Relaxed point defects in Nb2Se (C2/m)

Each is one defect in a periodic cell, named by the atoms that it adds and removes. Nearby atoms may have rearranged, and its site needn't be the most stable one. Unless it was free, the lattice is the bulk crystal's, which may come from another functional.

One interstitial He atom (HeNb32Se16), relaxed in r2SCAN with the lattice free:
49
Lattice="-7.0504 5.1577 -0.2734 0.0437 3.4381 9.3407 -0.0006 13.7524 -0.0002" pbc="T T T"
Nb -5.911 6.841 0.746
Nb -5.91 10.282 0.749
Nb -5.907 13.721 0.744
Nb -5.916 17.157 0.753
Nb -3.695 5.123 1.028
Nb -3.672 8.563 1.039
Nb -3.672 11.998 1.04
Nb -3.681 15.437 1.04
Nb -1.278 3.406 1.344
Nb -1.27 6.843 1.344
Nb -1.265 10.282 1.349
Nb -1.271 13.724 1.348
Se -6.001 8.557 2.718
Se -5.991 12.009 2.72
Se -6.025 15.428 2.737
Se -6.027 18.878 2.739
Se -2.099 5.12 3.27
Se -2.015 8.552 3.309
Se -2.016 12.003 3.308
Se -2.025 15.447 3.31
Nb -4.048 6.861 3.405
Nb -4.01 10.28 3.401
Nb -4.026 13.725 3.401
Nb -4.062 17.138 3.402
He -0.041 5.123 4.701
Nb -3.122 5.124 5.727
Nb -3.084 8.543 5.724
Nb -3.071 12.018 5.727
Nb -3.107 15.431 5.728
Se -5.117 6.852 5.82
Se -5.108 13.709 5.819
Se -5.117 17.153 5.821
Se -5.033 10.284 5.859
Se -1.142 3.395 6.409
Se -1.131 6.847 6.41
Se -1.106 10.279 6.39
Se -1.108 13.728 6.391
Nb -5.862 8.561 7.785
Nb -5.855 11.998 7.785
Nb -5.862 15.432 7.781
Nb -5.867 18.874 7.78
Nb -3.46 6.841 8.09
Nb -3.437 10.281 8.101
Nb -3.452 13.719 8.089
Nb -3.461 17.159 8.089
Nb -1.222 5.122 8.38
Nb -1.221 8.563 8.383
Nb -1.217 12 8.375
Nb -1.226 15.435 8.384
